Relaxed structures: Fd-3m MgCu2(111) on P63/mmc Mg(0001)

3 cells of MgCu2(111) on 7 of Mg(0001), with [11-2] along [5-4-10]; the film is strained by −2.2% and −2.2% in the plane and +1.6% along its normal. The learned potential PET-MAD placed the film on the substrate, for up to three pairs of terminations. DFT then relaxed up to 6 Å on each side of the interface, with the rest of the substrate held and the rest of the film rigid, and the same atoms of each slab alone.

The interface (36 Cu and 53 Mg atoms), relaxed in r2SCAN+rVV10:
89
Lattice="-1.5709 8.1625 0 -6.2835 -5.4417 0 0 0 38.4" pbc="T T F"
Mg -6.283 -1.814 7.67
Mg -3.142 -1.814 7.67
Mg -4.713 0.907 7.67
Mg -1.571 0.907 7.67
Mg -6.283 3.628 7.67
Mg -3.142 3.628 7.67
Mg -1.571 6.349 7.67
Mg -6.282 -3.629 10.286
Mg -4.711 -0.908 10.286
Mg -1.57 -0.908 10.286
Mg -6.282 1.813 10.286
Mg -3.14 1.813 10.286
Mg -4.711 4.534 10.286
Mg -1.57 4.534 10.286
Mg -6.284 -1.814 12.883
Mg -3.142 -1.814 12.883
Mg -4.713 0.907 12.883
Mg -1.571 0.907 12.883
Mg -6.284 3.628 12.883
Mg -3.142 3.628 12.883
Mg -1.571 6.349 12.883
Mg -1.608 -0.861 15.392
Mg -6.274 1.81 15.386
Mg -1.61 4.529 15.391
Mg -4.708 4.562 15.415
Mg -6.315 -3.644 15.46
Mg -4.755 -0.878 15.48
Mg -3.179 1.817 15.579
Mg -1.597 6.401 17.815
Mg -6.18 3.549 17.888
Mg -6.363 -1.826 17.962
Mg -3.119 -1.777 17.957
Mg -3.169 3.739 18.12
Mg -1.42 0.934 18.265
Mg -4.845 0.755 18.356
Cu -1.423 -1.117 20.067
Cu -6.877 2.091 20.05
Cu -1.37 5.192 20.081
Cu -4.532 2.595 20.184
Cu -2.082 2.907 20.244
Cu -4.511 -3.771 20.28
Cu -3.815 -1.464 20.349
Cu -2.998 0.704 20.286
Cu -6.109 -2.005 20.445
Mg -3.704 4.823 21.511
Mg -5.366 0.325 21.636
Mg -0.589 1.109 21.599
Cu -1.657 6.606 22.128
Cu -3.235 2.115 22.235
Cu -4.751 -2.472 22.321
Mg -5.834 3.019 22.741
Mg -2.707 -0.637 22.759
Mg -1.143 3.894 22.773
Cu -0.357 -0.175 24.202
Cu -6.641 0.74 24.207
Cu -4.289 1.195 24.244
Cu -1.926 1.636 24.241
Cu -2.709 5.723 24.21
Cu -5.852 -3.352 24.278
Cu -3.487 -2.892 24.291
Cu -5.071 -1.075 24.268
Cu -3.491 3.461 24.253
Mg -2.714 -0.624 25.776
Mg -5.856 3.004 25.776
Mg -1.143 3.911 25.776
Cu -5.333 0.283 26.273
Cu -0.62 1.19 26.273
Cu -3.762 4.818 26.273
Mg -4.81 -2.439 26.769
Mg -3.239 2.095 26.769
Mg -1.668 6.63 26.769
Cu -5.597 -4.708 28.291
Cu -2.456 -1.986 28.291
Cu -6.383 -0.627 28.287
Cu -4.026 -0.173 28.291
Cu -1.67 0.28 28.287
Cu -5.598 1.641 28.291
Cu -0.885 2.548 28.291
Cu -4.812 3.908 28.287
Cu -2.455 4.361 28.291
Mg -4.811 -2.44 29.778
Mg -3.24 2.095 29.778
Mg -1.669 6.629 29.778
Cu -2.714 -0.623 30.31
Cu -5.856 3.005 30.31
Cu -1.143 3.912 30.31
Mg -5.335 0.282 30.795
Mg -0.623 1.189 30.795
Mg -3.764 4.816 30.795

The strained slab of Fd-3m MgCu2(111) alone (36 Cu and 18 Mg atoms), relaxed in r2SCAN+rVV10:
54
Lattice="-1.5709 8.1625 0 -6.2835 -5.4417 0 0 0 24" pbc="T T F"
Cu -4.519 -3.826 6.748
Cu -6.107 -1.991 6.724
Cu -3.724 -1.53 6.748
Cu -1.394 -1.084 6.724
Cu -2.948 0.709 6.748
Cu -6.866 2.098 6.748
Cu -4.536 2.544 6.724
Cu -2.153 3.005 6.748
Cu -1.378 5.244 6.748
Mg -5.316 0.275 8.06
Mg -0.603 1.182 8.06
Mg -3.745 4.809 8.06
Cu -4.787 -2.448 8.69
Cu -3.216 2.087 8.69
Cu -1.645 6.622 8.69
Mg -2.702 -0.631 9.216
Mg -5.844 2.997 9.216
Mg -1.131 3.904 9.216
Cu -5.858 -3.347 10.693
Cu -3.499 -2.894 10.696
Cu -5.072 -1.078 10.693
Cu -0.36 -0.171 10.693
Cu -6.64 0.734 10.696
Cu -4.287 1.188 10.693
Cu -1.928 1.641 10.696
Cu -3.501 3.456 10.693
Cu -2.716 5.722 10.693
Mg -2.71 -0.628 12.222
Mg -5.851 3 12.222
Mg -1.139 3.907 12.222
Cu -5.328 0.279 12.719
Cu -0.616 1.186 12.719
Cu -3.757 4.814 12.719
Mg -4.805 -2.443 13.215
Mg -3.234 2.091 13.215
Mg -1.663 6.626 13.215
Cu -5.592 -4.712 14.737
Cu -2.451 -1.991 14.737
Cu -6.378 -0.631 14.733
Cu -4.021 -0.177 14.737
Cu -1.666 0.276 14.733
Cu -5.593 1.637 14.737
Cu -0.88 2.544 14.737
Cu -4.807 3.904 14.733
Cu -2.451 4.357 14.737
Mg -4.806 -2.444 16.223
Mg -3.236 2.09 16.223
Mg -1.665 6.625 16.223
Cu -2.71 -0.627 16.756
Cu -5.852 3 16.756
Cu -1.139 3.907 16.756
Mg -5.331 0.278 17.24
Mg -0.618 1.185 17.24
Mg -3.76 4.812 17.24

The interface (36 Cu and 53 Mg atoms), relaxed in r2SCAN+rVV10:
89
Lattice="-1.5709 8.1625 0 -6.2835 -5.4417 0 0 0 36" pbc="T T F"
Mg -6.283 -1.814 6.546
Mg -3.142 -1.814 6.546
Mg -4.713 0.907 6.546
Mg -1.571 0.907 6.546
Mg -6.283 3.628 6.546
Mg -3.142 3.628 6.546
Mg -1.571 6.349 6.546
Mg -6.282 -3.629 9.162
Mg -4.711 -0.908 9.162
Mg -1.57 -0.908 9.162
Mg -6.282 1.813 9.162
Mg -3.14 1.813 9.162
Mg -4.711 4.534 9.162
Mg -1.57 4.534 9.162
Mg -6.284 -1.814 11.759
Mg -3.142 -1.814 11.759
Mg -4.713 0.907 11.759
Mg -1.571 0.907 11.759
Mg -6.284 3.628 11.759
Mg -3.142 3.628 11.759
Mg -1.571 6.349 11.759
Mg -4.747 -0.884 14.24
Mg -3.111 1.826 14.246
Mg -1.597 -0.926 14.279
Mg -1.577 4.543 14.346
Mg -6.256 -3.604 14.385
Mg -6.331 1.853 14.359
Mg -4.729 4.484 14.359
Mg -3.287 -1.766 16.749
Mg -4.564 0.967 16.7
Mg -1.544 0.732 16.796
Mg -3.03 3.55 16.924
Mg -6.255 -1.713 16.952
Mg -1.626 6.296 16.958
Mg -6.258 3.626 17.242
Mg -5.72 0.957 19.223
Mg -0.831 1.919 19.226
Mg -3.996 5.372 19.197
Cu -4.977 -1.819 19.298
Cu -1.949 7.411 19.339
Cu -3.59 2.664 19.353
Mg -2.995 0.024 19.915
Mg -1.433 4.564 20.018
Mg -6.132 3.666 20.23
Cu -6.128 -2.656 21.522
Cu -3.777 -2.216 21.493
Cu -5.35 -0.427 21.48
Cu -0.653 0.49 21.52
Cu -6.951 1.392 21.525
Cu -4.564 1.836 21.516
Cu -2.225 2.303 21.483
Cu -3.772 4.097 21.522
Cu -2.993 6.393 21.472
Mg -3.004 0.037 22.983
Mg -1.44 4.577 23.015
Mg -6.151 3.672 23.088
Cu -5.628 0.94 23.531
Cu -0.924 1.862 23.531
Cu -4.051 5.493 23.525
Mg -5.11 -1.758 24.043
Mg -3.534 2.757 24.041
Mg -1.978 7.301 24.04
Cu -5.905 -4.032 25.565
Cu -2.761 -1.312 25.566
Cu -6.688 0.052 25.566
Cu -4.335 0.503 25.565
Cu -1.975 0.959 25.566
Cu -5.903 2.316 25.566
Cu -1.191 3.223 25.566
Cu -5.117 4.587 25.566
Cu -2.764 5.038 25.565
Mg -5.119 -1.766 27.044
Mg -3.548 2.768 27.044
Mg -1.977 7.303 27.044
Cu -3.025 0.05 27.564
Cu -6.167 3.678 27.564
Cu -1.455 4.585 27.564
Mg -5.644 0.955 28.189
Mg -0.931 1.862 28.189
Mg -4.073 5.489 28.189
Cu -4.863 -3.111 29.517
Cu -6.416 -1.318 29.516
Cu -4.085 -0.868 29.515
Cu -1.703 -0.411 29.516
Cu -3.292 1.424 29.517
Cu -7.226 2.759 29.515
Cu -4.845 3.217 29.516
Cu -2.514 3.666 29.515
Cu -1.721 5.959 29.517

The strained slab of Fd-3m MgCu2(111) alone (36 Cu and 18 Mg atoms), relaxed in r2SCAN+rVV10:
54
Lattice="-1.5709 8.1625 0 -6.2835 -5.4417 0 0 0 24" pbc="T T F"
Mg -5.603 0.937 6.712
Mg -0.891 1.844 6.713
Mg -4.032 5.472 6.713
Cu -5.092 -1.778 7.214
Cu -3.521 2.756 7.214
Cu -1.949 7.291 7.214
Mg -2.988 0.031 7.753
Mg -6.13 3.659 7.753
Mg -1.417 4.566 7.753
Cu -6.132 -2.691 9.247
Cu -3.775 -2.235 9.237
Cu -5.346 -0.419 9.248
Cu -0.633 0.488 9.248
Cu -6.916 1.393 9.238
Cu -4.562 1.844 9.247
Cu -2.204 2.299 9.237
Cu -3.775 4.115 9.248
Cu -2.991 6.379 9.247
Mg -2.998 0.036 10.752
Mg -6.14 3.664 10.752
Mg -1.427 4.57 10.752
Cu -5.622 0.945 11.267
Cu -0.91 1.852 11.266
Cu -4.052 5.48 11.266
Mg -5.092 -1.778 11.766
Mg -3.521 2.756 11.766
Mg -1.95 7.291 11.766
Cu -5.877 -4.046 13.288
Cu -2.733 -1.326 13.288
Cu -6.66 0.038 13.289
Cu -4.306 0.489 13.288
Cu -1.947 0.944 13.289
Cu -5.875 2.302 13.288
Cu -1.163 3.208 13.288
Cu -5.089 4.572 13.289
Cu -2.736 5.024 13.288
Mg -5.091 -1.781 14.767
Mg -3.52 2.754 14.767
Mg -1.949 7.289 14.767
Cu -2.997 0.036 15.287
Cu -6.139 3.663 15.287
Cu -1.427 4.57 15.287
Mg -5.616 0.941 15.912
Mg -0.903 1.848 15.912
Mg -4.045 5.475 15.912
Cu -4.835 -3.125 17.239
Cu -6.388 -1.332 17.239
Cu -4.057 -0.883 17.238
Cu -1.675 -0.425 17.239
Cu -3.264 1.41 17.239
Cu -7.198 2.745 17.238
Cu -4.817 3.203 17.239
Cu -2.486 3.652 17.238
Cu -1.693 5.944 17.239

The interface (36 Cu and 53 Mg atoms), relaxed in r2SCAN+rVV10:
89
Lattice="-1.5709 8.1625 0 -6.2835 -5.4417 0 0 0 38.4" pbc="T T F"
Mg -6.283 -1.814 7.599
Mg -3.142 -1.814 7.599
Mg -4.713 0.907 7.599
Mg -1.571 0.907 7.599
Mg -6.283 3.628 7.599
Mg -3.142 3.628 7.599
Mg -1.571 6.349 7.599
Mg -6.282 -3.629 10.216
Mg -4.711 -0.908 10.216
Mg -1.57 -0.908 10.216
Mg -6.282 1.813 10.216
Mg -3.14 1.813 10.216
Mg -4.711 4.534 10.216
Mg -1.57 4.534 10.216
Mg -6.284 -1.814 12.813
Mg -3.142 -1.814 12.813
Mg -4.713 0.907 12.813
Mg -1.571 0.907 12.813
Mg -6.284 3.628 12.813
Mg -3.142 3.628 12.813
Mg -1.571 6.349 12.813
Mg -6.045 -3.518 15.195
Mg -1.618 -1.141 15.189
Mg -3.405 2.018 15.178
Mg -4.664 -0.766 15.577
Mg -6.439 1.833 15.578
Mg -1.53 4.433 15.589
Mg -4.736 4.568 16.406
Mg -1.619 0.958 17.044
Mg -5.803 -2.537 18.129
Mg -4.355 1.806 18.129
Mg -2.571 6.331 18.166
Mg -3.595 -0.871 18.49
Mg -6.906 2.895 18.46
Mg -2.219 3.575 18.48
Mg -6.335 0.05 19.443
Mg -4.765 4.585 19.534
Mg -1.624 0.96 19.745
Cu -4.764 -1.761 20.784
Cu -3.994 0.497 20.843
Cu -5.548 2.314 20.784
Cu -0.833 3.241 20.832
Cu -2.4 5.04 20.78
Cu -1.601 7.294 20.823
Cu -5.532 -4.031 20.866
Cu -2.412 -1.32 20.863
Cu -3.199 2.785 20.876
Mg -6.334 0.055 22.378
Mg -4.758 4.587 22.408
Mg -1.622 0.956 22.491
Cu -5.804 -2.652 22.875
Cu -4.259 1.865 22.881
Cu -2.66 6.386 22.873
Mg -3.737 -0.858 23.398
Mg -6.86 2.769 23.394
Mg -2.15 3.697 23.396
Cu -4.518 -3.12 24.909
Cu -6.09 -1.302 24.908
Cu -1.374 -0.398 24.905
Cu -5.303 0.964 24.909
Cu -2.948 1.421 24.91
Cu -0.59 1.873 24.906
Cu -4.518 3.232 24.91
Cu -3.732 5.5 24.905
Cu -1.375 5.954 24.915
Mg -3.743 -0.846 26.407
Mg -6.885 2.781 26.407
Mg -2.172 3.688 26.407
Cu -6.362 0.065 26.938
Cu -1.649 0.972 26.938
Cu -4.791 4.6 26.938
Mg -5.839 -2.659 27.428
Mg -4.268 1.875 27.428
Mg -2.697 6.41 27.428
Cu -3.486 -2.203 28.94
Cu -5.056 -0.389 28.945
Cu -2.698 0.065 28.941
Cu -0.344 0.518 28.945
Cu -6.628 1.425 28.94
Cu -1.915 2.332 28.94
Cu -5.839 3.693 28.941
Cu -3.485 4.146 28.945
Cu -1.127 4.6 28.941
Mg -5.839 -2.659 30.425
Mg -4.268 1.875 30.425
Mg -2.697 6.41 30.425
Cu -3.744 -0.842 30.896
Cu -6.885 2.785 30.896
Cu -2.173 3.692 30.896

The strained slab of Fd-3m MgCu2(111) alone (36 Cu and 18 Mg atoms), relaxed in r2SCAN+rVV10:
54
Lattice="-1.5709 8.1625 0 -6.2835 -5.4417 0 0 0 25.6" pbc="T T F"
Mg -6.326 0.051 7.115
Mg -1.614 0.958 7.115
Mg -4.755 4.586 7.115
Cu -5.541 -4.042 8.433
Cu -4.747 -1.752 8.434
Cu -2.412 -1.304 8.429
Cu -3.97 0.493 8.433
Cu -5.554 2.324 8.43
Cu -3.176 2.783 8.434
Cu -0.841 3.231 8.429
Cu -2.399 5.028 8.433
Cu -1.605 7.317 8.434
Mg -6.332 0.053 9.989
Mg -1.62 0.96 9.989
Mg -4.761 4.588 9.989
Cu -5.813 -2.666 10.46
Cu -4.242 1.869 10.46
Cu -2.671 6.403 10.46
Mg -3.72 -0.852 10.989
Mg -6.862 2.775 10.989
Mg -2.149 3.682 10.989
Cu -4.509 -3.118 12.493
Cu -6.08 -1.305 12.494
Cu -1.367 -0.398 12.494
Cu -5.294 0.964 12.493
Cu -2.938 1.417 12.493
Cu -0.581 1.871 12.493
Cu -4.509 3.23 12.494
Cu -3.723 5.499 12.493
Cu -1.367 5.952 12.493
Mg -3.724 -0.852 13.992
Mg -6.866 2.776 13.992
Mg -2.153 3.683 13.992
Cu -6.343 0.06 14.523
Cu -1.63 0.967 14.523
Cu -4.772 4.594 14.523
Mg -5.82 -2.665 15.013
Mg -4.249 1.87 15.013
Mg -2.679 6.405 15.013
Cu -3.467 -2.208 16.525
Cu -5.038 -0.394 16.53
Cu -2.679 0.06 16.526
Cu -0.325 0.512 16.53
Cu -6.609 1.42 16.525
Cu -1.896 2.327 16.525
Cu -5.821 3.687 16.526
Cu -3.467 4.14 16.53
Cu -1.108 4.594 16.526
Mg -5.82 -2.665 18.009
Mg -4.25 1.87 18.009
Mg -2.679 6.405 18.009
Cu -3.725 -0.848 18.481
Cu -6.867 2.78 18.481
Cu -2.154 3.687 18.481
